Relaxed surfaces of Mn2BO4 (P21/c)

Miller indices refer to the conventional cell with roughly a = 3.2 Å, b = 9.4 Å, c = 9.8 Å, beta = 108.8°. A slab's termination, or an adsorbate's site, needn't be the most stable one. Unless it was free, the lattice is the bulk crystal's, which may come from another functional.

A (12-1) slab with H added as an adsorbate (12 B, 1 H, 24 Mn and 48 O atoms, net moment 1 μB), relaxed in r2SCAN+U with the first 28 atoms held:
85
Lattice="9.297 0 0 -0.1072 11.5414 0 0 0 21.5486" pbc="T T F"
O 3.627 6.14 6.151
O 8.053 6.396 6.221
O 4.511 8.993 6.202
O 2.103 9.15 6.2
O 5.738 0.729 6.288
O 1.112 0.421 6.405
O 2.517 3.301 6.39
O 0.103 3.108 6.535
Mn 1.72 7.037 6.608
B 3.343 9.647 6.554
B 1.276 3.832 6.685
Mn 5.136 7.145 6.672
Mn 3.028 1.195 6.814
B 7.99 7.6 6.802
Mn 0.529 10.152 6.83
Mn 8.824 1.279 6.926
Mn 4.058 4.404 6.888
Mn 6.064 10.367 6.905
Mn 7.871 4.572 7.019
B 5.901 1.761 7.115
O 9.179 8.288 7.115
O 1.153 5.095 7.215
O 6.771 8.185 7.154
O 3.416 10.789 7.32
O 8.162 11.013 7.271
O 5.684 5.293 7.381
O 7.154 2.221 7.545
O 4.735 2.438 7.591
O 4.55 7.33 8.848
O 2.147 7.427 8.777
O 2.504 1.515 9.008
O 3.581 4.536 8.96
O 0.985 10.18 8.967
O 5.842 10.384 8.974
O 0.094 1.349 9.122
O 8.122 4.617 9.062
B 3.369 7.929 9.228
Mn 1.64 5.2 9.319
B 1.271 2.043 9.372
Mn 2.95 10.914 9.38
Mn 5.18 5.354 9.456
Mn 0.535 8.358 9.48
Mn 8.665 11.005 9.502
Mn 4.094 2.584 9.612
Mn 6.238 8.47 9.619
Mn 7.641 2.697 9.702
B 8.045 5.822 9.664
B 5.862 11.477 9.766
O 9.23 6.503 9.927
O 1.203 3.25 9.972
O 5.693 3.416 10.048
O 6.819 6.356 10.028
O 3.387 9.015 10.037
O 8.205 9.173 10.003
O 4.791 0.555 10.126
O 7.188 0.44 10.219
O 2.193 5.606 11.528
O 4.597 5.576 11.537
O 3.622 2.46 11.696
O 1.051 8.388 11.724
O 5.786 8.572 11.725
O 0.036 11.027 11.744
O 7.903 2.874 11.822
O 2.403 11.322 11.761
Mn 1.6 3.309 12.007
B 3.407 6.154 11.991
B 1.252 0.276 12.087
Mn 5.398 3.566 12.128
Mn 0.546 6.553 12.144
Mn 3.103 9.029 12.09
Mn 4.177 0.692 12.159
Mn 8.676 9.205 12.152
Mn 7.843 0.844 12.313
Mn 6.351 6.679 12.287
B 8.05 4.115 12.425
B 5.873 9.767 12.388
O 0.012 4.684 12.518
O 4.67 10.441 12.62
O 0.976 1.457 12.657
O 8.258 7.438 12.678
O 6.918 4.763 12.846
O 3.413 7.191 12.84
O 7.101 10.27 12.754
O 5.78 1.466 13.028
H 5.73 1.252 13.966

A (12-1) slab with H added as an adsorbate (12 B, 1 H, 24 Mn and 48 O atoms, net moment 1 μB), relaxed in r2SCAN+U with the first 28 atoms held:
85
Lattice="9.297 0 0 -0.1072 11.5414 0 0 0 21.5486" pbc="T T F"
O 3.627 6.14 6.151
O 8.053 6.396 6.221
O 4.511 8.993 6.202
O 2.103 9.15 6.2
O 5.738 0.729 6.288
O 1.112 0.421 6.405
O 2.517 3.301 6.39
O 0.103 3.108 6.535
Mn 1.72 7.037 6.608
B 3.343 9.647 6.554
B 1.276 3.832 6.685
Mn 5.136 7.145 6.672
Mn 3.028 1.195 6.814
B 7.99 7.6 6.802
Mn 0.529 10.152 6.83
Mn 8.824 1.279 6.926
Mn 4.058 4.404 6.888
Mn 6.064 10.367 6.905
Mn 7.871 4.572 7.019
B 5.901 1.761 7.115
O 9.179 8.288 7.115
O 1.153 5.095 7.215
O 6.771 8.185 7.154
O 3.416 10.789 7.32
O 8.162 11.013 7.271
O 5.684 5.293 7.381
O 7.154 2.221 7.545
O 4.735 2.438 7.591
O 2.144 7.381 8.838
O 4.56 7.255 8.946
O 2.501 1.557 8.981
O 3.571 4.552 8.953
O 0.989 10.172 8.991
O 5.814 10.349 8.969
O 0.103 1.386 9.082
O 8.092 4.645 9.073
Mn 1.624 5.203 9.301
B 3.372 7.879 9.287
B 1.271 2.082 9.352
Mn 2.945 10.91 9.403
Mn 5.189 5.321 9.45
Mn 4.1 2.581 9.565
Mn 0.548 8.368 9.565
Mn 8.692 11.042 9.553
Mn 7.65 2.674 9.688
B 8.017 5.814 9.735
Mn 6.243 8.49 9.674
B 5.836 11.476 9.722
O 4.767 0.569 10.047
O 1.203 3.284 9.97
O 5.695 3.435 10.037
O 9.2 6.49 10.038
O 8.22 9.191 10.029
O 6.789 6.338 10.129
O 3.405 8.988 10.054
O 7.161 0.445 10.162
O 3.614 2.59 11.601
O 2.388 11.309 11.636
O 4.547 5.276 11.678
O 2.177 5.611 11.702
O -0.008 11.306 11.711
O 8.155 2.782 11.763
O 1.03 8.266 11.823
O 6.049 8.673 11.815
Mn 1.491 3.286 12.035
B 1.298 0.362 12.09
Mn 5.247 3.45 12.116
B 3.445 6.064 12.058
Mn 3.006 9.064 12.089
Mn 4.143 0.75 12.154
Mn 0.512 6.504 12.172
Mn 8.509 9.328 12.182
Mn 6.105 6.647 12.304
Mn 7.595 0.882 12.351
B 8.037 4.004 12.373
B 5.864 9.879 12.485
O 9.228 4.695 12.584
O 4.597 10.428 12.589
O 5.679 1.706 12.712
O 6.801 4.518 12.699
O 3.741 7.209 12.689
O 1.337 1.471 12.844
O 8.157 7.221 13.018
O 6.981 10.511 12.959
H 8.192 6.965 13.947

A (12-1) slab with H added as an adsorbate (12 B, 1 H, 24 Mn and 48 O atoms, net moment 1 μB), relaxed in r2SCAN+U with the first 28 atoms held:
85
Lattice="9.297 0 0 -0.1072 11.5414 0 0 0 21.5486" pbc="T T F"
O 3.627 6.14 6.151
O 8.053 6.396 6.221
O 4.511 8.993 6.202
O 2.103 9.15 6.2
O 5.738 0.729 6.288
O 1.112 0.421 6.405
O 2.517 3.301 6.39
O 0.103 3.108 6.535
Mn 1.72 7.037 6.608
B 3.343 9.647 6.554
B 1.276 3.832 6.685
Mn 5.136 7.145 6.672
Mn 3.028 1.195 6.814
B 7.99 7.6 6.802
Mn 0.529 10.152 6.83
Mn 8.824 1.279 6.926
Mn 4.058 4.404 6.888
Mn 6.064 10.367 6.905
Mn 7.871 4.572 7.019
B 5.901 1.761 7.115
O 9.179 8.288 7.115
O 1.153 5.095 7.215
O 6.771 8.185 7.154
O 3.416 10.789 7.32
O 8.162 11.013 7.271
O 5.684 5.293 7.381
O 7.154 2.221 7.545
O 4.735 2.438 7.591
O 2.151 7.413 8.787
O 3.577 4.587 8.946
O 4.556 7.264 8.939
O 2.495 1.521 9.013
O 0.971 10.194 8.992
O 5.821 10.332 8.965
O 0.087 1.36 9.132
O 8.134 4.591 9.069
Mn 1.644 5.233 9.267
B 3.369 7.898 9.272
B 1.266 2.064 9.361
Mn 5.198 5.341 9.449
Mn 2.93 10.9 9.394
Mn 0.537 8.364 9.506
Mn 8.632 11.014 9.513
Mn 4.113 2.591 9.587
Mn 7.648 2.663 9.722
B 8.055 5.79 9.682
Mn 6.245 8.447 9.658
B 5.799 11.443 9.738
O 1.197 3.292 9.92
O -0.061 6.485 9.939
O 8.202 9.17 10.03
O 4.731 0.508 10.091
O 5.718 3.482 10.056
O 6.83 6.317 10.057
O 3.379 9.001 10.05
O 7.121 0.437 10.184
O 3.639 2.735 11.55
O 2.223 5.65 11.574
O 1.017 8.388 11.738
O 5.818 8.426 11.721
O 4.611 5.421 11.846
O 2.291 11.188 11.809
O 8.246 2.633 11.889
Mn 1.793 3.559 11.882
O 9.178 11.139 11.866
B 1.202 0.216 12.056
B 3.43 6.133 12.138
Mn 3.034 9.048 12.123
Mn 4.161 0.695 12.228
Mn 5.287 3.512 12.154
Mn 0.532 6.559 12.154
Mn 8.623 9.199 12.188
H 0.207 1.92 12.321
Mn 6.407 6.559 12.301
Mn 7.322 0.717 12.361
B 8.153 3.93 12.376
B 5.812 9.604 12.428
O 1.143 1.554 12.49
O 0.026 4.661 12.501
O 6.925 4.488 12.626
O 8.259 7.389 12.728
O 4.652 10.267 12.68
O 5.719 1.831 12.831
O 7.034 10.166 12.787
O 3.431 7.224 12.893

A (12-1) slab with H added as an adsorbate (12 B, 1 H, 24 Mn and 48 O atoms, net moment 1 μB), relaxed in r2SCAN+U with the first 28 atoms held:
85
Lattice="9.297 0 0 -0.1072 11.5414 0 0 0 21.5486" pbc="T T F"
O 3.627 6.14 6.151
O 8.053 6.396 6.221
O 4.511 8.993 6.202
O 2.103 9.15 6.2
O 5.738 0.729 6.288
O 1.112 0.421 6.405
O 2.517 3.301 6.39
O 0.103 3.108 6.535
Mn 1.72 7.037 6.608
B 3.343 9.647 6.554
B 1.276 3.832 6.685
Mn 5.136 7.145 6.672
Mn 3.028 1.195 6.814
B 7.99 7.6 6.802
Mn 0.529 10.152 6.83
Mn 8.824 1.279 6.926
Mn 4.058 4.404 6.888
Mn 6.064 10.367 6.905
Mn 7.871 4.572 7.019
B 5.901 1.761 7.115
O 9.179 8.288 7.115
O 1.153 5.095 7.215
O 6.771 8.185 7.154
O 3.416 10.789 7.32
O 8.162 11.013 7.271
O 5.684 5.293 7.381
O 7.154 2.221 7.545
O 4.735 2.438 7.591
O 2.156 7.411 8.812
O 2.382 1.367 8.987
O 3.578 4.606 8.965
O 4.564 7.264 8.998
O 0.986 10.171 8.998
O 5.837 10.348 8.988
O 8.163 4.605 9.077
O -0.012 1.442 9.153
Mn 1.636 5.205 9.271
B 3.37 7.903 9.295
B 1.225 2.017 9.372
Mn 2.864 10.886 9.354
Mn 5.215 5.32 9.471
Mn 0.531 8.353 9.518
Mn 8.553 11.017 9.47
Mn 4.019 2.585 9.602
Mn 7.56 2.689 9.72
B 8.07 5.787 9.718
Mn 6.25 8.448 9.681
B 5.743 11.451 9.772
O 1.314 3.238 9.975
O -0.041 6.475 9.99
O 3.37 9.034 10.049
O 4.634 0.454 10.119
O 6.843 6.309 10.109
O 8.2 9.116 10.084
O 7.031 0.496 10.228
O 5.738 3.582 10.203
O 2.213 5.63 11.709
O 1.035 8.385 11.789
O 5.727 8.483 11.769
O 3.623 2.589 11.855
O -0.046 11.131 11.945
O 8.208 2.632 11.978
Mn 1.78 3.548 11.959
O 4.582 5.391 12.041
O 2.362 11.314 11.958
Mn 3.076 9.065 12.126
B 1.225 0.278 12.17
Mn 4.175 0.753 12.245
Mn 5.28 3.487 12.222
Mn 0.515 6.558 12.187
Mn 8.654 9.198 12.197
Mn 7.404 0.689 12.336
B 3.412 6.133 12.266
Mn 6.37 6.574 12.331
H 0.16 1.96 12.439
B 8.117 3.934 12.443
B 5.818 9.686 12.41
O -0.012 4.67 12.532
O 1.097 1.598 12.623
O 4.677 10.443 12.615
O 6.892 4.477 12.738
O 8.234 7.409 12.731
O 5.688 1.678 12.806
O 7.055 10.176 12.783
O 3.426 7.27 12.954

A (12-1) slab with H added as an adsorbate (12 B, 1 H, 24 Mn and 48 O atoms, net moment 1 μB), relaxed in r2SCAN+U with the first 28 atoms held:
85
Lattice="9.297 0 0 -0.1072 11.5414 0 0 0 21.5486" pbc="T T F"
O 3.627 6.14 6.151
O 8.053 6.396 6.221
O 4.511 8.993 6.202
O 2.103 9.15 6.2
O 5.738 0.729 6.288
O 1.112 0.421 6.405
O 2.517 3.301 6.39
O 0.103 3.108 6.535
Mn 1.72 7.037 6.608
B 3.343 9.647 6.554
B 1.276 3.832 6.685
Mn 5.136 7.145 6.672
Mn 3.028 1.195 6.814
B 7.99 7.6 6.802
Mn 0.529 10.152 6.83
Mn 8.824 1.279 6.926
Mn 4.058 4.404 6.888
Mn 6.064 10.367 6.905
Mn 7.871 4.572 7.019
B 5.901 1.761 7.115
O 9.179 8.288 7.115
O 1.153 5.095 7.215
O 6.771 8.185 7.154
O 3.416 10.789 7.32
O 8.162 11.013 7.271
O 5.684 5.293 7.381
O 7.154 2.221 7.545
O 4.735 2.438 7.591
O 2.146 7.413 8.807
O 2.379 1.374 8.973
O 3.571 4.618 8.965
O 4.555 7.266 8.989
O 0.961 10.189 9.005
O 5.806 10.336 8.98
O 8.169 4.621 9.075
O -0.011 1.393 9.174
Mn 1.628 5.2 9.268
B 3.362 7.896 9.299
B 1.227 2 9.375
Mn 2.912 10.897 9.36
Mn 5.213 5.327 9.469
Mn 0.534 8.366 9.521
Mn 8.594 11.017 9.491
Mn 4.028 2.589 9.605
Mn 7.572 2.701 9.719
B 8.068 5.804 9.713
Mn 6.24 8.449 9.678
B 5.767 11.43 9.778
O 1.277 3.228 9.97
O -0.046 6.496 9.991
O 6.84 6.326 10.102
O 3.354 9.014 10.068
O 8.2 9.171 10.073
O 7.088 0.424 10.226
O 4.693 0.474 10.153
O 5.761 3.611 10.214
O 2.214 5.636 11.706
O 1.029 8.393 11.784
O 5.742 8.491 11.772
O 3.629 2.596 11.863
Mn 1.784 3.55 11.947
O 8.212 2.632 11.974
O -0.037 11.131 11.954
O 2.371 11.32 11.962
O 4.582 5.4 12.057
Mn 3.074 9.076 12.133
B 1.234 0.283 12.174
Mn 5.286 3.494 12.22
Mn 0.517 6.562 12.184
Mn 8.656 9.204 12.214
Mn 7.41 0.691 12.345
Mn 4.187 0.76 12.252
B 3.41 6.14 12.271
Mn 6.37 6.577 12.333
H 0.162 1.966 12.425
B 8.122 3.936 12.439
B 5.826 9.688 12.424
O -0.007 4.674 12.524
O 1.1 1.604 12.619
O 4.684 10.443 12.628
O 6.899 4.48 12.736
O 8.236 7.414 12.731
O 5.702 1.687 12.812
O 7.061 10.179 12.806
O 3.417 7.278 12.958

A (12-1) slab with H added as an adsorbate (12 B, 1 H, 24 Mn and 48 O atoms, net moment 1 μB), relaxed in r2SCAN+U with the first 28 atoms held:
85
Lattice="9.297 0 0 -0.1072 11.5414 0 0 0 21.5486" pbc="T T F"
O 3.627 6.14 6.151
O 8.053 6.396 6.221
O 4.511 8.993 6.202
O 2.103 9.15 6.2
O 5.738 0.729 6.288
O 1.112 0.421 6.405
O 2.517 3.301 6.39
O 0.103 3.108 6.535
Mn 1.72 7.037 6.608
B 3.343 9.647 6.554
B 1.276 3.832 6.685
Mn 5.136 7.145 6.672
Mn 3.028 1.195 6.814
B 7.99 7.6 6.802
Mn 0.529 10.152 6.83
Mn 8.824 1.279 6.926
Mn 4.058 4.404 6.888
Mn 6.064 10.367 6.905
Mn 7.871 4.572 7.019
B 5.901 1.761 7.115
O 9.179 8.288 7.115
O 1.153 5.095 7.215
O 6.771 8.185 7.154
O 3.416 10.789 7.32
O 8.162 11.013 7.271
O 5.684 5.293 7.381
O 7.154 2.221 7.545
O 4.735 2.438 7.591
O 2.141 7.424 8.804
O 2.387 1.366 8.937
O 3.558 4.637 8.952
O 4.554 7.261 8.984
O 0.957 10.174 9
O 5.81 10.34 8.999
O 8.165 4.636 9.072
O 0 1.385 9.151
Mn 1.613 5.166 9.297
B 3.357 7.891 9.292
B 1.237 1.982 9.359
Mn 5.202 5.341 9.434
Mn 2.924 10.918 9.366
Mn 0.508 8.364 9.48
Mn 8.611 11.024 9.512
Mn 3.981 2.613 9.631
Mn 7.528 2.709 9.704
B 8.063 5.815 9.708
Mn 6.199 8.469 9.726
B 5.791 11.447 9.789
O 1.321 3.195 9.984
O -0.052 6.51 9.989
O 6.834 6.338 10.107
O 3.385 9.005 10.067
O 8.186 9.167 10.065
O 7.119 0.438 10.213
O 4.72 0.497 10.162
O 5.705 3.671 10.234
O 2.216 5.716 11.705
O 8.213 2.758 11.761
O 1.051 8.402 11.806
O 2.393 11.32 11.845
O 3.597 2.596 11.904
O 5.652 8.424 11.912
O -0.006 11.088 11.888
Mn 1.466 3.203 12.055
Mn 2.997 9.227 12.058
B 1.256 0.278 12.246
Mn 5.269 3.468 12.238
Mn 0.503 6.584 12.164
Mn 8.665 9.241 12.197
Mn 4.199 0.766 12.255
Mn 7.63 0.822 12.333
O 4.559 5.441 12.255
B 3.364 6.069 12.332
Mn 6.471 6.526 12.293
B 8.102 3.978 12.36
O -0.031 4.728 12.51
B 5.803 9.681 12.464
O 8.246 7.45 12.731
O 7.05 10.201 12.727
O 4.658 10.428 12.689
O 5.759 1.672 12.762
O 6.881 4.481 12.75
O 1.109 1.423 12.909
O 3.278 7.246 13.152
H 4.105 7.368 13.631

A (12-1) slab (12 B, 24 Mn and 48 O atoms), relaxed in r2SCAN+U with the first 28 atoms held:
84
Lattice="9.297 0 0 -0.1072 11.5414 0 0 0 21.5486" pbc="T T F"
O 3.627 6.14 6.151
O 8.053 6.396 6.221
O 4.511 8.993 6.202
O 2.103 9.15 6.2
O 5.738 0.729 6.288
O 1.112 0.421 6.405
O 2.517 3.301 6.39
O 0.103 3.108 6.535
Mn 1.72 7.037 6.608
B 3.343 9.647 6.554
B 1.276 3.832 6.685
Mn 5.136 7.145 6.672
Mn 3.028 1.195 6.814
B 7.99 7.6 6.802
Mn 0.529 10.152 6.83
Mn 8.824 1.279 6.926
Mn 4.058 4.404 6.888
Mn 6.064 10.367 6.905
Mn 7.871 4.572 7.019
B 5.901 1.761 7.115
O 9.179 8.288 7.115
O 1.153 5.095 7.215
O 6.771 8.185 7.154
O 3.416 10.789 7.32
O 8.162 11.013 7.271
O 5.684 5.293 7.381
O 7.154 2.221 7.545
O 4.735 2.438 7.591
O 2.141 7.401 8.804
O 4.548 7.252 8.937
O 2.503 1.543 8.993
O 3.57 4.543 8.964
O 0.98 10.178 8.979
O 5.82 10.36 8.976
O 0.101 1.355 9.112
O 8.099 4.624 9.068
Mn 1.626 5.207 9.323
B 3.363 7.891 9.267
B 1.269 2.063 9.363
Mn 2.942 10.918 9.4
Mn 5.18 5.335 9.463
Mn 0.526 8.363 9.498
Mn 8.67 11.022 9.527
Mn 4.088 2.597 9.577
Mn 7.639 2.681 9.699
B 8.026 5.816 9.693
Mn 6.227 8.474 9.667
B 5.839 11.484 9.728
O 9.209 6.507 9.945
O 4.773 0.59 10.046
O 1.196 3.27 9.959
O 3.394 9.004 10.029
O 8.205 9.19 10.028
O 5.673 3.465 10.061
O 6.798 6.333 10.09
O 7.168 0.444 10.18
O 3.608 2.591 11.649
O 2.144 5.584 11.622
O 2.423 11.304 11.691
O 8.147 2.78 11.767
O 4.549 5.368 11.778
O 1.037 8.392 11.751
O 5.772 8.556 11.757
O 0.021 11.114 11.813
Mn 1.464 3.315 12.024
B 1.304 0.295 12.118
Mn 5.232 3.492 12.146
B 3.369 6.081 12.1
Mn 3.112 9.063 12.087
Mn 4.19 0.77 12.156
Mn 0.489 6.574 12.16
Mn 8.674 9.249 12.177
Mn 7.621 0.837 12.332
Mn 6.316 6.626 12.31
B 8.035 4.013 12.358
B 5.861 9.771 12.389
O 9.198 4.741 12.539
O 4.691 10.487 12.589
O 5.713 1.717 12.705
O 6.8 4.529 12.691
O 8.216 7.457 12.688
O 7.091 10.28 12.746
O 1.204 1.46 12.759
O 3.46 7.208 12.806
